Relaxed surfaces of Sr2Cu3O5 (Cmmm)

Miller indices refer to the conventional cell with roughly a = 3.9 Å, b = 19.4 Å, c = 3.5 Å. A slab's termination, or an adsorbate's site, needn't be the most stable one. Unless it was free, the lattice is the bulk crystal's, which may come from another functional.

A (100) slab with H added as an adsorbate (30 Cu, 1 H, 50 O and 20 Sr atoms, net moment 1 μB), relaxed in r2SCAN with the first 60 atoms held:
101
Lattice="6.9454 0 0 3.4727 19.3457 0 0 0 23.2374" pbc="T T F"
O 1.736 7.789 6.404
O 5.209 7.789 6.404
O 5.209 11.56 6.407
O 8.682 11.56 6.407
O 1.736 -0.002 6.482
O 5.209 -0.002 6.482
Sr 3.473 2.037 6.539
Sr 6.945 2.037 6.539
O 1.736 4.029 6.488
O 5.209 4.029 6.488
Cu 1.736 5.912 6.506
Cu 5.209 5.912 6.506
Cu 1.736 9.675 6.525
Cu 5.209 9.675 6.525
Cu 5.209 13.439 6.513
Cu 8.682 13.439 6.513
O 5.209 15.318 6.485
O 8.682 15.318 6.485
Sr 3.473 17.309 6.538
Sr 6.945 17.309 6.538
Sr 3.473 7.736 8.333
Sr 6.945 7.736 8.333
Sr 3.473 11.61 8.335
Sr 6.945 11.61 8.335
Cu 1.736 -0.001 8.396
Cu 5.209 -0.001 8.396
O 1.736 1.993 8.385
O 5.209 1.993 8.385
Cu 1.736 3.919 8.403
Cu 5.209 3.919 8.403
Cu 5.209 15.421 8.4
Cu 8.682 15.421 8.4
O 5.209 17.349 8.386
O 8.682 17.349 8.386
O 1.736 5.826 8.462
O 5.209 5.826 8.462
O 1.736 9.674 8.452
O 5.209 9.674 8.452
O 5.209 13.513 8.469
O 8.682 13.513 8.469
O 1.736 0.001 10.369
O 5.209 0.001 10.369
Sr 3.473 1.986 10.369
Sr 6.945 1.986 10.369
O 1.736 3.996 10.37
O 5.209 3.996 10.37
Cu 1.736 5.883 10.366
Cu 5.209 5.883 10.366
O 1.736 7.769 10.365
O 5.209 7.769 10.365
Cu 1.736 9.674 10.369
Cu 5.209 9.674 10.369
O 5.209 11.578 10.373
O 8.682 11.578 10.373
Cu 5.209 13.464 10.371
Cu 8.682 13.464 10.371
O 5.209 15.351 10.367
O 8.682 15.351 10.367
Sr 3.473 17.362 10.369
Sr 6.945 17.362 10.369
Cu 1.736 0 12.335
O 1.736 1.999 12.348
O 5.205 1.996 12.334
Cu 1.734 3.928 12.338
Cu 5.204 3.926 12.333
O 1.742 5.845 12.267
O 5.202 5.857 12.286
Sr 6.949 7.757 12.299
O 5.198 9.63 12.318
O 1.746 9.658 12.285
O 5.215 13.529 12.275
O 8.682 13.517 12.275
Cu 5.211 15.439 12.325
Cu 8.68 15.425 12.331
O 5.208 17.366 12.34
O 8.683 17.353 12.35
Cu 8.68 19.343 12.332
Sr 3.466 7.751 12.4
Sr 3.489 11.608 12.431
Sr 6.935 11.619 12.374
O 5.206 0.009 14.245
Sr 3.468 2.007 14.191
Sr 6.946 2.001 14.19
Cu 1.666 5.897 14.225
Cu 8.605 9.689 14.221
Cu 8.645 13.438 14.231
Cu 5.248 13.502 14.242
O 8.673 15.32 14.245
O 5.218 15.38 14.243
Sr 3.475 17.302 14.194
Sr 6.944 17.308 14.196
O 1.736 0.001 14.252
O 5.214 3.942 14.255
O 1.713 4.027 14.253
Cu 5.335 5.773 14.284
Cu 5.326 9.819 14.314
O 8.662 11.559 14.328
O 1.618 7.785 14.375
O 5.213 11.668 14.416
O 5.543 7.743 14.572
H 6.401 7.762 15.033

A (100) slab with H added as an adsorbate (30 Cu, 1 H, 50 O and 20 Sr atoms, net moment 1 μB), relaxed in r2SCAN with the first 60 atoms held:
101
Lattice="6.9454 0 0 3.4727 19.3457 0 0 0 23.2374" pbc="T T F"
O 1.736 7.789 6.404
O 5.209 7.789 6.404
O 5.209 11.56 6.407
O 8.682 11.56 6.407
O 1.736 -0.002 6.482
O 5.209 -0.002 6.482
Sr 3.473 2.037 6.539
Sr 6.945 2.037 6.539
O 1.736 4.029 6.488
O 5.209 4.029 6.488
Cu 1.736 5.912 6.506
Cu 5.209 5.912 6.506
Cu 1.736 9.675 6.525
Cu 5.209 9.675 6.525
Cu 5.209 13.439 6.513
Cu 8.682 13.439 6.513
O 5.209 15.318 6.485
O 8.682 15.318 6.485
Sr 3.473 17.309 6.538
Sr 6.945 17.309 6.538
Sr 3.473 7.736 8.333
Sr 6.945 7.736 8.333
Sr 3.473 11.61 8.335
Sr 6.945 11.61 8.335
Cu 1.736 -0.001 8.396
Cu 5.209 -0.001 8.396
O 1.736 1.993 8.385
O 5.209 1.993 8.385
Cu 1.736 3.919 8.403
Cu 5.209 3.919 8.403
Cu 5.209 15.421 8.4
Cu 8.682 15.421 8.4
O 5.209 17.349 8.386
O 8.682 17.349 8.386
O 1.736 5.826 8.462
O 5.209 5.826 8.462
O 1.736 9.674 8.452
O 5.209 9.674 8.452
O 5.209 13.513 8.469
O 8.682 13.513 8.469
O 1.736 0.001 10.369
O 5.209 0.001 10.369
Sr 3.473 1.986 10.369
Sr 6.945 1.986 10.369
O 1.736 3.996 10.37
O 5.209 3.996 10.37
Cu 1.736 5.883 10.366
Cu 5.209 5.883 10.366
O 1.736 7.769 10.365
O 5.209 7.769 10.365
Cu 1.736 9.674 10.369
Cu 5.209 9.674 10.369
O 5.209 11.578 10.373
O 8.682 11.578 10.373
Cu 5.209 13.464 10.371
Cu 8.682 13.464 10.371
O 5.209 15.351 10.367
O 8.682 15.351 10.367
Sr 3.473 17.362 10.369
Sr 6.945 17.362 10.369
Cu 1.737 0.004 12.335
Cu 5.209 0.008 12.334
O 1.736 1.986 12.338
O 5.211 2 12.349
Cu 1.74 3.913 12.326
Cu 5.208 3.929 12.335
O 1.745 5.825 12.267
O 5.212 5.838 12.267
O 5.22 9.69 12.285
O 8.677 9.718 12.32
Sr 3.479 11.595 12.295
O 5.219 13.511 12.276
O 8.681 13.496 12.297
Cu 5.211 15.427 12.335
Cu 8.678 15.43 12.327
O 5.211 17.354 12.348
O 8.678 17.362 12.335
Sr 3.467 7.729 12.362
Sr 6.963 7.741 12.435
Sr 6.943 11.6 12.404
O 5.209 0 14.248
Sr 3.473 2.038 14.197
Sr 6.949 2.046 14.195
O 1.75 3.969 14.244
Cu 1.788 5.844 14.236
Cu 5.165 5.905 14.225
Cu 5.12 9.656 14.221
Cu 5.134 13.445 14.234
O 5.188 15.319 14.249
O 8.693 15.399 14.25
Sr 3.474 17.346 14.189
Sr 6.944 17.339 14.191
O 1.738 0.006 14.252
O 5.198 4.028 14.25
O 5.189 7.787 14.322
Cu 1.875 9.525 14.307
Cu 8.827 13.564 14.3
O 1.75 7.679 14.411
O 5.093 11.561 14.379
O 2.084 11.599 14.577
H 2.953 11.573 15.017

A (100) slab (30 Cu, 50 O and 20 Sr atoms), relaxed in r2SCAN with the first 60 atoms held:
100
Lattice="6.9454 0 0 3.4727 19.3457 0 0 0 23.2374" pbc="T T F"
O 1.736 7.789 6.404
O 5.209 7.789 6.404
O 5.209 11.56 6.407
O 8.682 11.56 6.407
O 1.736 -0.002 6.482
O 5.209 -0.002 6.482
Sr 3.473 2.037 6.539
Sr 6.945 2.037 6.539
O 1.736 4.029 6.488
O 5.209 4.029 6.488
Cu 1.736 5.912 6.506
Cu 5.209 5.912 6.506
Cu 1.736 9.675 6.525
Cu 5.209 9.675 6.525
Cu 5.209 13.439 6.513
Cu 8.682 13.439 6.513
O 5.209 15.318 6.485
O 8.682 15.318 6.485
Sr 3.473 17.309 6.538
Sr 6.945 17.309 6.538
Sr 3.473 7.736 8.333
Sr 6.945 7.736 8.333
Sr 3.473 11.61 8.335
Sr 6.945 11.61 8.335
Cu 1.736 -0.001 8.396
Cu 5.209 -0.001 8.396
O 1.736 1.993 8.385
O 5.209 1.993 8.385
Cu 1.736 3.919 8.403
Cu 5.209 3.919 8.403
Cu 5.209 15.421 8.4
Cu 8.682 15.421 8.4
O 5.209 17.349 8.386
O 8.682 17.349 8.386
O 1.736 5.826 8.462
O 5.209 5.826 8.462
O 1.736 9.674 8.452
O 5.209 9.674 8.452
O 5.209 13.513 8.469
O 8.682 13.513 8.469
O 1.736 0.001 10.369
O 5.209 0.001 10.369
Sr 3.473 1.986 10.369
Sr 6.945 1.986 10.369
O 1.736 3.996 10.37
O 5.209 3.996 10.37
Cu 1.736 5.883 10.366
Cu 5.209 5.883 10.366
O 1.736 7.769 10.365
O 5.209 7.769 10.365
Cu 1.736 9.674 10.369
Cu 5.209 9.674 10.369
O 5.209 11.578 10.373
O 8.682 11.578 10.373
Cu 5.209 13.464 10.371
Cu 8.682 13.464 10.371
O 5.209 15.351 10.367
O 8.682 15.351 10.367
Sr 3.473 17.362 10.369
Sr 6.945 17.362 10.369
Cu 1.737 0.002 12.342
Cu 5.21 0.002 12.342
Cu 1.737 3.926 12.337
Cu 5.211 3.926 12.337
O 1.738 5.834 12.268
O 5.21 5.834 12.268
O 5.21 9.672 12.286
O 8.681 9.673 12.285
O 5.212 13.521 12.275
O 8.681 13.521 12.275
Cu 5.21 15.428 12.335
Cu 8.681 15.428 12.335
O 1.737 1.998 12.352
O 5.21 1.998 12.352
Sr 3.475 7.737 12.404
Sr 6.948 7.736 12.4
Sr 3.474 11.612 12.407
Sr 6.947 11.61 12.401
O 5.209 17.355 12.353
O 8.682 17.355 12.353
Sr 3.474 2.038 14.201
Sr 6.947 2.037 14.201
Cu 1.736 5.908 14.225
Cu 5.215 5.91 14.224
Cu 5.22 9.671 14.212
Cu 8.677 9.672 14.212
Cu 5.219 13.434 14.231
Cu 8.673 13.435 14.231
O 5.212 15.317 14.249
O 8.68 15.318 14.25
Sr 3.473 17.312 14.2
Sr 6.946 17.311 14.2
O 1.737 0.003 14.254
O 5.211 0.003 14.254
O 1.739 4.028 14.252
O 5.213 4.029 14.252
O 1.747 7.787 14.331
O 5.223 7.787 14.337
O 5.21 11.558 14.335
O 8.681 11.558 14.332
